Relaxed surfaces of GaTa5W17Te (I4mm)

Miller indices refer to the conventional cell with roughly a = 3.2 Å, c = 80.1 Å. A slab's termination, or an adsorbate's site, needn't be the most stable one. Unless it was free, the lattice is the bulk crystal's, which may come from another functional.

A (001) slab (1 Ga, 5 Ta, 1 Te and 17 W atoms), relaxed in r2SCAN with the first 18 atoms held:
24
Lattice="3.1977 0 0 0 3.1977 0 0 0 51.6506" pbc="T T F"
W 1.599 1.599 12.137
W 0 0 13.739
W 1.599 1.599 15.279
Ta 0 0 16.928
W 1.599 1.599 18.571
W 0 0 20.116
W 1.599 1.599 21.721
W 0 0 23.266
Ta 1.599 1.599 24.91
W 0 0 26.557
W 1.599 1.599 28.114
W 0 0 29.696
W 1.599 1.599 31.277
W 0 0 32.835
Ta 1.599 1.599 34.477
W 0 0 36.122
W 1.599 1.599 37.667
W 0 0 39.261
Ga 0 0 7.568
Ta 1.599 1.599 8.971
W 0 0 10.596
W 1.599 1.599 40.8
Ta 0 0 42.431
Te 1.599 1.599 44.218

A (112) slab (5 Ga, 25 Ta, 5 Te and 85 W atoms), relaxed in r2SCAN with the first 44 atoms held:
120
Lattice="4.5222 0 0 0 39.7765 0 0 0 26.0188" pbc="T T F"
W 2.261 21.998 10.972
W 0 23.576 11.062
W 2.261 25.132 11.15
Ta 0 26.771 11.244
W 2.261 28.414 11.337
W 0 29.957 11.425
W 2.261 31.548 11.516
W 0 33.084 11.603
Ta 2.261 34.718 11.696
Te 0 36.479 11.797
Ga 0 39.436 11.965
Ta 2.261 1.169 12.051
W 0 2.804 12.144
W 2.261 4.339 12.231
W 0 5.939 12.322
W 2.261 7.476 12.41
Ta 0 9.123 12.504
W 2.261 10.763 12.597
W 0 12.306 12.685
W 2.261 13.907 12.776
W 0 15.45 12.864
Ta 2.261 17.092 12.957
W 0 18.735 13.051
W 2.261 20.29 13.139
W 0 21.869 13.229
W 2.261 23.448 13.319
W 0 25.004 13.408
Ta 2.261 26.643 13.501
W 0 28.285 13.595
W 2.261 29.828 13.683
W 0 31.419 13.773
W 2.261 32.955 13.861
Ta 0 34.589 13.954
Te 2.261 36.351 14.054
Ga 2.261 39.308 14.222
Ta 0 1.04 14.308
W 2.261 2.675 14.401
W 0 4.21 14.489
W 2.261 5.81 14.58
W 0 7.348 14.667
Ta 2.261 8.994 14.761
W 0 10.634 14.854
W 2.261 12.177 14.942
W 0 13.779 15.033
Ga 0 0.39 7.213
Ta 2.261 1.777 7.45
W 0 3.267 7.723
W 2.261 4.739 7.838
Te 2.261 35.412 7.848
W 0 6.302 7.921
W 2.261 7.797 7.98
Ta 0 9.439 7.974
W 2.261 11.086 8.167
W 0 12.585 8.287
W 2.261 14.186 8.383
W 0 15.695 8.426
Ta 2.261 17.368 8.442
W 0 19.022 8.61
W 2.261 20.541 8.745
W 0 22.121 8.809
W 2.261 23.689 8.918
W 0 25.229 8.969
Ta 2.261 26.87 8.979
W 0 28.534 9.168
W 2.261 30.045 9.274
W 0 31.649 9.398
W 2.261 33.127 9.371
Ta 0 34.679 9.446
Ga 2.261 0.039 9.563
Ta 0 1.396 9.767
W 2.261 2.997 9.887
W 0 4.546 10.006
W 2.261 6.127 10.092
W 0 7.67 10.164
Ta 2.261 9.291 10.244
W 0 10.904 10.345
W 2.261 12.454 10.445
W 0 14.052 10.535
W 2.261 15.604 10.612
Ta 0 17.233 10.692
W 2.261 18.856 10.795
W 0 20.416 10.894
W 2.261 15.33 15.123
Ta 0 16.958 15.225
W 2.261 18.582 15.303
W 0 20.143 15.376
W 2.261 21.72 15.464
W 0 23.298 15.556
W 2.261 24.851 15.661
Ta 0 26.46 15.764
W 2.261 28.071 15.842
W 0 29.625 15.897
W 2.261 31.185 15.976
W 0 32.768 16.185
Ta 2.261 34.291 16.261
Ta 2.261 1.11 16.575
W 0 2.639 16.579
W 2.261 4.132 16.638
Ga 0 39.375 16.598
W 0 5.716 16.741
W 2.261 7.224 16.842
Ta 0 8.867 17.026
W 2.261 10.536 17.031
Te 0 35.921 17.004
W 0 12.048 17.094
W 2.261 13.657 17.18
W 0 15.164 17.304
Ta 2.261 16.829 17.475
W 0 18.493 17.492
W 2.261 20.016 17.524
W 0 21.584 17.639
W 2.261 23.142 17.708
W 0 24.663 17.849
Ta 2.261 26.275 18.028
W 0 27.92 18.024
W 2.261 29.417 18.072
W 0 30.982 18.13
W 2.261 32.398 18.372
Ta 0 33.824 18.817
Te 2.261 34.105 20.507

A (114) slab (5 Ga, 25 Ta, 5 Te and 85 W atoms), relaxed in r2SCAN with the first 52 atoms held:
120
Lattice="4.5222 0 0 2.2611 39.9688 0 0 0 28.0443" pbc="T T F"
Te 2.261 36.432 11.608
Ta 4.522 17.01 11.672
W 2.261 18.645 11.858
Ga 2.261 39.374 11.943
W 4.522 20.192 12.035
Ta 2.261 0.907 12.114
W 2.261 21.764 12.213
W 4.522 2.534 12.299
W 4.522 23.335 12.392
W 2.261 4.062 12.473
W 2.261 24.883 12.569
W 4.522 5.654 12.655
W 2.261 7.184 12.829
Ta 4.522 26.515 12.754
W 2.261 28.149 12.941
Ta 4.522 8.823 13.016
W 4.522 29.685 13.115
W 2.261 10.455 13.201
W 2.261 31.268 13.296
W 4.522 11.99 13.376
W 4.522 32.797 13.47
W 2.261 13.584 13.558
W 4.522 15.12 13.733
Ta 2.261 34.423 13.655
Ta 2.261 16.754 13.919
Te 4.522 36.176 13.855
W 4.522 18.389 14.105
Ga 4.522 39.119 14.19
W 2.261 19.937 14.281
Ta 4.522 0.651 14.361
W 2.261 2.279 14.546
W 4.522 21.508 14.46
W 2.261 23.079 14.639
W 4.522 3.806 14.72
W 4.522 24.628 14.815
W 2.261 5.399 14.901
Ta 2.261 26.259 15.001
W 4.522 6.929 15.075
W 4.522 27.893 15.187
Ta 2.261 8.567 15.262
W 4.522 10.199 15.448
W 2.261 29.429 15.362
W 4.522 31.012 15.542
W 2.261 11.735 15.623
W 2.261 32.541 15.716
W 4.522 13.329 15.804
Ta 4.522 34.167 15.902
W 2.261 14.864 15.979
Te 2.261 35.92 16.101
Ta 4.522 16.498 16.165
W 2.261 18.133 16.351
Ga 2.261 38.863 16.436
Ga 4.522 0.427 7.223
Ta 2.261 1.778 7.556
W 4.523 3.252 7.91
W 2.261 4.714 8.11
W 4.522 6.268 8.281
W 2.261 7.758 8.424
Ta 4.523 9.397 8.51
W 2.261 11.028 8.796
W 4.522 12.517 9
W 2.262 14.11 9.187
W 4.522 15.615 9.318
Ta 2.261 17.283 9.43
Ga 4.524 39.9 9.57
W 4.522 18.922 9.688
Ta 4.523 1.266 9.845
W 2.261 20.438 9.904
W 2.262 2.86 10.056
W 4.522 22.015 10.058
W 4.522 4.397 10.264
W 2.261 23.575 10.262
W 2.261 5.97 10.439
W 4.522 25.111 10.397
Ta 2.261 26.758 10.499
W 4.522 7.506 10.598
Ta 2.261 9.119 10.768
W 4.522 28.401 10.778
W 4.522 10.722 10.961
W 2.261 29.896 10.958
W 2.261 12.264 11.148
W 4.522 31.485 11.162
W 4.522 13.853 11.329
W 2.262 32.935 11.266
W 2.261 15.398 11.494
Ta 4.523 34.522 11.531
W 4.522 19.672 16.508
Ta 2.262 0.587 16.619
W 4.523 2.115 16.722
W 2.261 21.241 16.685
W 2.261 3.592 16.859
W 4.522 22.808 16.864
W 4.522 5.178 17.052
W 2.261 24.351 17.057
W 2.261 6.678 17.237
Ta 4.522 25.953 17.248
W 2.261 27.554 17.417
Ta 4.523 8.31 17.516
W 2.261 9.979 17.615
W 4.522 29.108 17.561
W 2.261 30.658 17.726
W 4.522 11.486 17.763
W 2.261 13.087 17.942
W 4.522 32.24 18.023
W 4.522 14.589 18.145
Ta 2.262 33.731 18.199
Ta 2.261 16.243 18.408
W 4.522 17.899 18.523
W 2.261 19.423 18.65
W 4.522 20.982 18.849
W 2.261 22.534 19.005
Te 4.523 35.252 19.078
W 4.522 24.043 19.23
Ta 2.261 25.642 19.5
W 4.522 27.284 19.589
W 2.261 28.775 19.716
W 4.523 30.331 19.863
W 2.261 31.726 20.192
Ta 4.523 33.091 20.777
Te 2.262 33.245 22.474

A (114) slab (5 Ga, 25 Ta, 5 Te and 85 W atoms), relaxed in r2SCAN with the first 44 atoms held:
120
Lattice="4.5222 0 0 2.2611 39.9688 0 0 0 25.9466" pbc="T T F"
W 2.261 10.455 11.04
W 4.522 29.685 10.954
W 2.261 31.268 11.134
W 4.522 11.99 11.214
W 4.522 32.797 11.308
W 2.261 13.584 11.396
Ta 2.261 34.423 11.493
W 4.522 15.12 11.571
Te 4.522 36.176 11.693
Ta 2.261 16.754 11.757
W 4.522 18.389 11.943
Ga 4.522 39.119 12.028
W 2.261 19.937 12.119
Ta 4.522 0.651 12.199
W 4.522 21.508 12.298
W 2.261 2.279 12.384
W 2.261 23.079 12.477
W 4.522 3.806 12.558
W 2.261 5.399 12.74
W 4.522 24.628 12.653
Ta 2.261 26.259 12.839
W 4.522 6.929 12.914
W 4.522 27.893 13.025
Ta 2.261 8.567 13.1
W 2.261 29.429 13.2
W 4.522 10.199 13.286
W 4.522 31.012 13.381
W 2.261 11.735 13.461
W 4.522 13.329 13.643
W 2.261 32.541 13.555
Ta 4.522 34.167 13.74
W 2.261 14.864 13.817
Te 2.261 35.92 13.939
Ta 4.522 16.498 14.003
W 2.261 18.133 14.19
Ga 2.261 38.863 14.274
Ta 2.261 0.396 14.445
W 4.522 19.681 14.366
W 2.261 21.252 14.545
W 4.522 2.023 14.631
W 4.522 22.823 14.724
W 2.261 3.55 14.805
W 2.261 24.372 14.9
W 4.522 5.143 14.986
Ga 2.263 0.137 7.33
Ta 4.524 1.51 7.639
W 4.522 19.115 7.653
Te 2.261 35.33 7.69
W 2.261 20.535 7.815
W 2.262 2.982 7.996
W 4.522 22.085 7.956
W 2.261 23.612 8.106
W 4.523 4.446 8.196
W 4.522 25.136 8.242
Ta 2.261 26.757 8.321
W 2.262 5.997 8.362
W 4.522 7.485 8.507
Ta 2.261 9.115 8.583
W 4.522 28.402 8.615
W 2.261 29.899 8.808
W 4.522 10.741 8.87
W 4.522 31.49 9.024
W 2.261 12.226 9.07
W 2.261 32.967 9.084
Ta 4.521 34.511 9.248
W 4.522 13.827 9.267
W 2.261 15.328 9.385
Ta 4.522 16.985 9.501
W 2.261 18.604 9.643
Ga 2.264 39.628 9.654
Ta 2.263 1.001 9.931
W 4.522 20.195 9.905
W 4.523 2.594 10.142
W 2.261 21.771 10.079
W 2.262 4.133 10.349
W 4.522 23.357 10.258
W 2.261 24.907 10.415
W 4.522 5.706 10.523
Ta 4.522 26.521 10.585
W 2.261 7.243 10.682
W 2.261 28.138 10.77
Ta 4.522 8.853 10.85
Ta 4.522 25.961 15.089
W 2.261 6.687 15.161
Ta 4.522 8.304 15.348
W 2.261 27.562 15.258
W 4.522 29.109 15.4
W 2.261 9.92 15.521
W 2.261 30.663 15.565
W 4.522 11.463 15.684
W 2.261 13.064 15.868
W 4.522 32.232 15.863
W 4.522 14.613 16.047
Ta 2.26 33.75 16.021
Ta 2.261 16.299 16.353
W 4.522 17.909 16.418
W 2.261 19.431 16.515
Ta 4.523 0.339 16.713
W 4.522 20.99 16.688
Ga 4.522 38.8 16.657
W 2.262 1.865 16.803
W 4.523 3.351 16.948
W 2.261 22.553 16.856
Te 4.521 35.338 16.864
W 2.261 4.921 17.139
W 4.522 24.067 17.074
W 4.522 6.415 17.33
Ta 2.261 25.663 17.352
W 4.522 27.301 17.428
Ta 2.261 8.035 17.613
W 2.261 28.786 17.564
W 4.522 9.684 17.692
W 4.522 30.342 17.704
W 2.261 11.173 17.833
W 4.522 12.763 17.98
W 2.261 31.742 18.027
W 2.261 14.22 18.187
Ta 4.521 15.817 18.327
Ta 4.522 33.141 18.551
Te 2.26 33.328 20.254

A (116) slab (5 Ga, 25 Ta, 5 Te and 85 W atoms), relaxed in r2SCAN with the first 72 atoms held:
120
Lattice="4.5222 0 0 0 40.2873 0 0 0 30.003" pbc="T T F"
W 0 24.94 11.724
W 2.261 12.023 11.811
Ga 0 39.444 11.908
Ta 2.261 26.559 12.001
W 0 13.604 12.082
Ta 2.261 0.646 12.162
W 2.261 15.127 12.342
W 0 28.18 12.278
W 0 2.261 12.438
W 2.261 29.704 12.538
Ta 0 16.748 12.619
W 2.261 3.776 12.697
W 0 31.275 12.806
W 2.261 18.371 12.896
W 0 5.356 12.967
W 2.261 32.791 13.065
W 2.261 6.874 13.226
W 0 19.906 13.158
Ta 0 34.405 13.341
W 2.261 21.465 13.424
Ta 0 8.499 13.503
Te 2.261 36.144 13.638
W 0 23.023 13.691
W 2.261 10.119 13.78
W 0 11.642 14.04
W 2.261 24.56 13.953
Ga 2.261 39.063 14.136
Ta 0 26.178 14.229
W 2.261 13.223 14.31
Ta 0 0.265 14.391
W 2.261 27.8 14.506
W 0 14.747 14.571
W 2.261 1.88 14.667
Ta 2.261 16.368 14.847
W 0 29.323 14.767
W 0 3.395 14.926
W 2.261 30.894 15.035
W 0 17.99 15.125
W 2.261 4.975 15.195
W 0 32.41 15.294
W 2.261 19.525 15.387
W 0 6.493 15.455
Ta 2.261 34.024 15.569
Ta 2.261 8.119 15.732
W 0 21.084 15.653
W 2.261 22.643 15.919
Te 0 35.763 15.867
W 0 9.738 16.009
W 0 24.179 16.182
W 2.261 11.261 16.269
Ga 0 38.682 16.365
W 0 12.843 16.539
Ta 2.261 25.797 16.458
Ta 2.261 40.172 16.62
W 0 27.419 16.735
W 2.261 14.366 16.799
W 0 1.499 16.895
W 2.261 28.942 16.995
Ta 0 15.987 17.076
W 2.261 3.015 17.154
W 0 30.513 17.264
W 0 4.595 17.424
W 2.261 17.609 17.353
W 2.261 32.03 17.523
W 0 19.144 17.616
W 2.261 6.112 17.683
Ta 0 33.643 17.798
W 2.261 20.704 17.882
Ta 0 7.738 17.961
W 0 22.262 18.148
Te 2.261 35.382 18.095
W 2.261 9.357 18.238
Ga 0 0.439 7.223
Ta 2.261 1.76 7.65
W 0 3.206 8.099
W 2.261 4.66 8.373
W 0 6.202 8.634
W 2.261 7.681 8.856
Ta 0 9.31 9.032
W 2.261 10.923 9.403
Ga 2.261 40.105 9.554
W 0 12.4 9.687
Ta 0 1.125 9.906
W 2.261 13.984 9.963
W 2.261 2.701 10.219
W 0 15.482 10.187
Ta 2.261 17.141 10.399
W 0 4.227 10.508
W 0 18.769 10.745
W 2.261 5.786 10.769
W 0 7.313 11.015
W 2.261 20.276 11.048
Ta 2.261 8.912 11.273
W 0 21.848 11.286
W 0 10.502 11.552
W 2.261 23.393 11.571
W 0 10.88 18.398
W 2.261 23.782 18.412
W 2.261 12.467 18.659
Ta 0 25.369 18.687
W 0 13.962 18.945
W 2.261 26.955 18.944
W 0 28.496 19.174
Ta 2.261 15.605 19.298
W 2.261 30.033 19.427
W 0 17.254 19.511
W 2.261 18.768 19.728
W 0 31.59 19.813
W 0 20.316 20.023
Ta 2.261 33.058 20.064
W 2.261 21.859 20.264
W 0 23.356 20.57
Ta 2.261 24.935 20.921
Te 0 34.546 20.984
W 0 26.566 21.101
W 2.261 28.046 21.31
W 0 29.585 21.548
W 2.261 30.962 21.95
Ta 0 32.301 22.591
Te 2.261 32.386 24.294

A (107) slab (4 Ga, 20 Ta, 4 Te and 68 W atoms), relaxed in r2SCAN with the first 36 atoms held:
96
Lattice="3.1977 0 0 -1.5988 41.2591 0 0 0 27.0669" pbc="T T F"
W 0 29.671 11.379
Ta 0 6.441 11.477
Ta 1.599 24.632 11.62
W 1.599 1.395 11.716
W 0 19.597 11.862
Ga 1.599 37.709 11.984
Ta 1.599 14.557 12.103
Ta 0 32.727 12.241
W 0 9.509 12.342
W 1.599 27.703 12.486
W 1.599 4.419 12.568
W 0 22.618 12.714
W 1.599 40.74 12.838
W 1.599 17.64 12.972
W 0 12.541 13.196
W 1.599 30.718 13.335
W 1.599 7.588 13.461
W 0 25.782 13.606
W 0 2.504 13.69
W 1.599 20.685 13.83
Ta 0 38.73 13.932
W 0 15.708 14.089
W 1.599 10.619 14.316
Te 1.599 33.991 14.258
W 0 28.803 14.457
Ta 0 5.573 14.555
Ta 1.599 23.765 14.698
W 1.599 0.527 14.794
W 0 18.729 14.94
Ga 1.599 36.842 15.061
Ta 1.599 13.69 15.181
Ta 0 31.86 15.318
W 0 8.642 15.419
W 1.599 3.552 15.646
W 1.599 26.836 15.564
W 0 21.751 15.792
Te 1.599 31.878 6.453
W 0 27.514 7.674
Ta 0 40.991 7.727
W 0 4.203 7.758
W 1.599 22.284 7.915
W 0 17.472 8.131
W 0 30.428 8.246
W 1.599 12.267 8.398
Ta 0 7.301 8.517
Ta 1.599 25.52 8.496
Ga 1.599 39.043 8.627
W 1.599 2.33 8.651
Ta 0 32.989 8.654
W 0 20.47 8.817
Ta 1.599 15.487 8.978
W 0 10.445 9.299
W 1.599 5.33 9.491
W 1.599 28.5 9.456
W 0 23.495 9.612
W 0 0.41 9.775
W 1.599 18.498 9.914
W 0 13.447 10.098
W 1.599 31.517 10.246
W 1.599 8.469 10.339
Te 1.599 34.509 10.488
W 0 26.613 10.559
W 0 3.389 10.65
W 1.599 21.54 10.793
Ta 0 39.576 10.79
W 0 16.563 11.022
W 1.599 11.48 11.272
W 1.599 39.888 15.889
W 1.599 16.779 16.01
W 0 11.691 16.259
W 1.599 29.815 16.444
W 1.599 6.729 16.54
W 0 1.646 16.743
W 0 24.846 16.717
W 1.599 19.809 16.888
Ta 0 37.9 17.107
W 0 14.821 17.185
W 1.599 9.782 17.369
W 0 27.84 17.506
Te 1.599 32.914 17.648
Ta 0 4.703 17.697
Ga 1.599 35.786 17.737
Ta 1.599 22.792 17.849
W 0 40.931 17.863
W 0 17.842 17.983
Ta 1.599 12.796 18.304
W 1.599 25.955 18.445
W 1.599 2.545 18.523
W 0 7.787 18.48
Ta 0 30.659 18.553
W 0 20.823 18.688
W 1.599 39.167 18.783
W 1.599 16.02 18.879
W 0 10.812 19.146
W 1.599 6.07 19.442
W 1.599 28.784 19.366

A (109) slab (4 Ga, 20 Ta, 4 Te and 68 W atoms), relaxed in r2SCAN with the first 36 atoms held:
96
Lattice="3.1977 0 0 -1.5988 42.2388 0 0 0 26.7989" pbc="T T F"
W 1.599 16.626 11.168
W 0 21.61 11.274
W 1.599 26.697 11.417
Ta 0 31.726 11.538
Ga 1.599 36.714 11.645
W 0 41.665 11.738
Ta 0 4.476 11.867
W 1.599 9.526 11.997
W 0 14.617 12.141
W 1.599 19.6 12.246
W 0 24.7 12.393
W 1.599 29.642 12.484
W 1.599 39.674 12.718
W 1.599 2.38 12.809
W 0 7.473 12.954
Ta 1.599 12.525 13.084
W 0 17.569 13.211
Ta 1.599 22.608 13.336
W 0 27.651 13.463
Te 1.599 32.84 13.642
Ta 0 37.59 13.663
W 0 0.388 13.787
W 1.599 5.475 13.93
W 0 10.434 14.027
W 1.599 15.537 14.175
W 0 20.52 14.28
W 1.599 25.608 14.423
Ta 0 30.636 14.545
Ga 1.599 35.624 14.651
W 0 40.575 14.745
Ta 0 3.386 14.874
W 1.599 8.437 15.003
W 0 13.528 15.148
W 1.599 18.51 15.252
W 0 23.61 15.4
W 1.599 28.553 15.49
Te 1.599 31.176 5.74
W 0 29.657 7.476
Ta 0 40.304 7.629
W 0 2.513 8.009
Ta 0 32.205 8.001
W 1.599 7.678 8.117
W 0 12.491 8.211
W 1.599 17.629 8.373
Ga 1.599 38.295 8.376
W 0 22.587 8.457
W 1.599 27.713 8.556
W 1.599 0.575 8.767
Ta 0 5.636 8.81
W 1.599 10.646 9.019
W 0 15.763 9.119
W 1.599 20.724 9.264
W 0 25.763 9.385
W 1.599 30.644 9.488
W 1.599 40.817 9.734
W 1.599 3.525 9.785
Te 1.599 33.612 9.912
W 0 8.562 9.966
Ta 1.599 13.632 10.042
W 0 18.659 10.192
Ta 1.599 23.699 10.3
W 0 28.684 10.469
Ta 0 38.662 10.58
W 0 1.493 10.822
W 1.599 6.561 10.934
W 0 11.525 11.039
W 1.599 38.604 15.696
W 1.599 1.317 15.798
W 0 6.405 15.927
Ta 1.599 11.439 16.079
W 0 16.493 16.191
Ta 1.599 21.506 16.319
W 0 26.497 16.449
Ta 0 36.545 16.77
W 1.599 41.573 16.774
W 1.599 4.368 16.957
Te 1.599 31.598 16.972
W 0 9.361 17.065
W 1.599 14.424 17.184
W 0 19.431 17.313
Ga 1.599 34.414 17.283
W 1.599 24.44 17.403
Ta 0 29.271 17.643
W 0 39.519 17.713
Ta 0 2.266 17.917
W 1.599 7.322 17.964
W 0 12.4 18.138
W 1.599 17.36 18.222
W 0 22.468 18.344
W 1.599 27.346 18.323
W 1.599 37.705 18.525
W 1.599 0.224 18.619
W 0 5.433 18.735
Ta 1.599 10.418 18.966
W 0 15.47 18.992
Ta 1.599 20.482 19.193

A (109) slab (4 Ga, 20 Ta, 4 Te and 68 W atoms), relaxed in r2SCAN with the first 36 atoms held:
96
Lattice="3.1977 0 0 -1.5988 42.2388 0 0 0 26.6915" pbc="T T F"
W 0 32.008 11.201
Te 1.599 37.197 11.381
Ta 0 41.947 11.402
W 0 4.745 11.526
W 1.599 9.833 11.669
W 0 14.792 11.765
W 1.599 19.894 11.913
W 0 24.878 12.019
W 1.599 29.965 12.162
Ta 0 34.994 12.283
Ga 1.599 39.982 12.39
W 1.599 2.694 12.483
Ta 0 7.744 12.613
W 1.599 12.794 12.742
W 0 17.885 12.886
W 1.599 22.868 12.991
W 0 27.968 13.138
W 1.599 32.91 13.229
W 0 0.704 13.463
W 1.599 5.648 13.554
W 0 10.741 13.699
Ta 1.599 15.793 13.829
W 0 20.837 13.956
Ta 1.599 25.877 14.081
W 0 30.919 14.208
Te 1.599 36.108 14.387
Ta 0 40.858 14.408
W 0 3.656 14.532
W 1.599 8.743 14.675
W 0 13.702 14.772
W 1.599 18.805 14.92
W 0 23.788 15.025
W 1.599 28.876 15.168
Ta 0 33.904 15.29
Ga 1.599 38.892 15.396
W 1.599 1.605 15.49
Te 1.599 34.958 6.872
W 0 2.997 7.631
W 1.599 7.753 7.732
W 0 12.869 7.918
Ta 1.599 17.914 7.946
Ta 1.599 1.039 8.229
W 0 22.93 8.178
Ta 1.599 28.009 8.196
W 0 33.137 8.315
W 0 5.913 8.545
W 1.599 11.006 8.668
W 0 15.926 8.778
W 1.599 21.034 8.951
W 0 26.012 9.025
W 1.599 31.065 9.218
Ta 0 35.817 9.223
Ga 1.599 41.362 9.277
W 1.599 3.825 9.515
Ta 0 8.871 9.57
W 1.599 13.907 9.736
W 0 18.973 9.84
W 1.599 23.984 9.978
W 0 29.049 10.096
W 1.599 33.968 10.272
W 0 1.804 10.447
W 1.599 6.758 10.569
W 0 11.828 10.729
Ta 1.599 16.89 10.834
W 0 21.911 10.98
Ta 1.599 26.967 11.079
Ta 0 6.653 15.61
W 1.599 11.711 15.713
W 0 16.793 15.872
W 1.599 21.785 15.956
W 0 26.849 16.124
W 1.599 31.79 16.262
W 1.599 41.836 16.457
W 1.599 4.556 16.601
W 0 9.632 16.707
Ta 1.599 14.681 16.876
W 0 19.744 16.954
Ta 1.599 24.743 17.118
W 0 29.758 17.187
Ta 0 39.854 17.42
W 0 2.519 17.51
W 1.599 7.601 17.662
Te 1.599 34.862 17.721
W 0 12.54 17.771
W 1.599 17.673 17.885
W 0 22.63 18.028
Ga 1.599 37.778 17.989
W 1.599 27.691 18.143
W 1.599 0.577 18.262
Ta 0 32.527 18.404
Ta 0 5.619 18.498
W 1.599 10.672 18.519
W 0 15.82 18.697
W 1.599 20.763 18.768
W 0 25.853 18.961
W 1.599 30.603 19.084

A (103) slab (4 Ga, 20 Ta, 4 Te and 68 W atoms), relaxed in r2SCAN with the first 37 atoms held:
96
Lattice="3.1977 0 0 -1.5988 40.0008 0 0 0 28.2414" pbc="T T F"
W 1.599 9.999 11.777
W 0 24.352 11.9
Ga 1.599 38.768 12.031
W 1.599 13.126 12.155
W 0 27.615 12.294
W 0 1.893 12.408
Ta 1.599 16.293 12.537
W 0 30.732 12.67
W 0 5.011 12.785
W 1.599 19.473 12.921
Ta 0 33.884 13.051
Ta 0 8.177 13.167
W 1.599 22.613 13.3
W 0 11.342 13.549
Ta 1.599 25.791 13.684
Ta 1.599 0.076 13.799
W 0 14.469 13.927
W 1.599 28.958 14.067
W 1.599 3.228 14.18
W 0 17.736 14.322
W 1.599 32.067 14.442
W 1.599 6.348 14.557
W 0 20.852 14.698
Te 1.599 35.444 14.85
W 1.599 9.616 14.951
W 0 23.969 15.075
Ga 1.599 38.384 15.205
W 1.599 12.743 15.329
W 0 27.232 15.469
W 0 1.51 15.583
Ta 1.599 15.91 15.712
W 0 30.348 15.845
W 0 4.627 15.959
W 1.599 19.09 16.096
Ta 0 33.501 16.226
Ta 0 7.793 16.342
W 1.599 22.23 16.475
Ta 1.599 1.662 7.298
Te 1.598 32.2 7.453
W 1.599 4.176 7.822
W 0 18.606 8.19
W 1.599 6.804 8.303
Ga 1.599 39.751 8.371
W -0.001 21.732 8.474
W 1.599 10.686 8.745
W 0 24.33 8.769
W 1.599 13.356 9.102
W 0 2.432 9.28
Ta 1.599 16.742 9.312
W 0 28.129 9.311
W -0.001 30.99 9.407
Ta 0 33.597 9.481
W 0 5.408 9.717
W 1.599 19.857 9.778
Ta 0 8.591 9.886
W 1.599 22.936 10.219
Ta 1.599 26.164 10.411
Ta 1.599 0.438 10.511
W 0 11.743 10.455
W 0 14.87 10.679
W 1.599 29.313 10.943
W 1.599 3.627 11.079
Te 1.599 35.387 11.055
W 0 18.108 11.166
W 1.599 32.385 11.262
W 1.599 6.78 11.395
W 0 21.209 11.593
W 0 10.945 16.667
Ta 1.599 25.392 16.869
W 0 14.104 17.085
Ta 0 39.756 17.078
W 1.599 28.516 17.188
W 1.599 2.903 17.269
W 0 17.312 17.553
W 1.599 31.625 17.647
W 1.599 5.964 17.776
W 0 20.439 17.901
Ga 1.599 37.781 17.998
W 1.599 9.222 18.174
W 0 23.559 18.234
W 1.599 12.353 18.404
Te 1.598 34.874 18.371
W 0 1.514 18.725
W 0 26.746 18.69
Ta 1.599 15.446 18.965
W 0 29.823 18.955
W 0 4.074 19.054
W 1.6 18.7 19.064
Ta 0 7.367 19.386
W 1.599 21.955 19.519
Ta -0.001 32.757 19.59
W 0.001 10.76 19.719
Ta 1.598 24.77 19.991
W 0 13.525 20.102
W 1.599 28.173 20.199
W 1.598 31.008 20.703
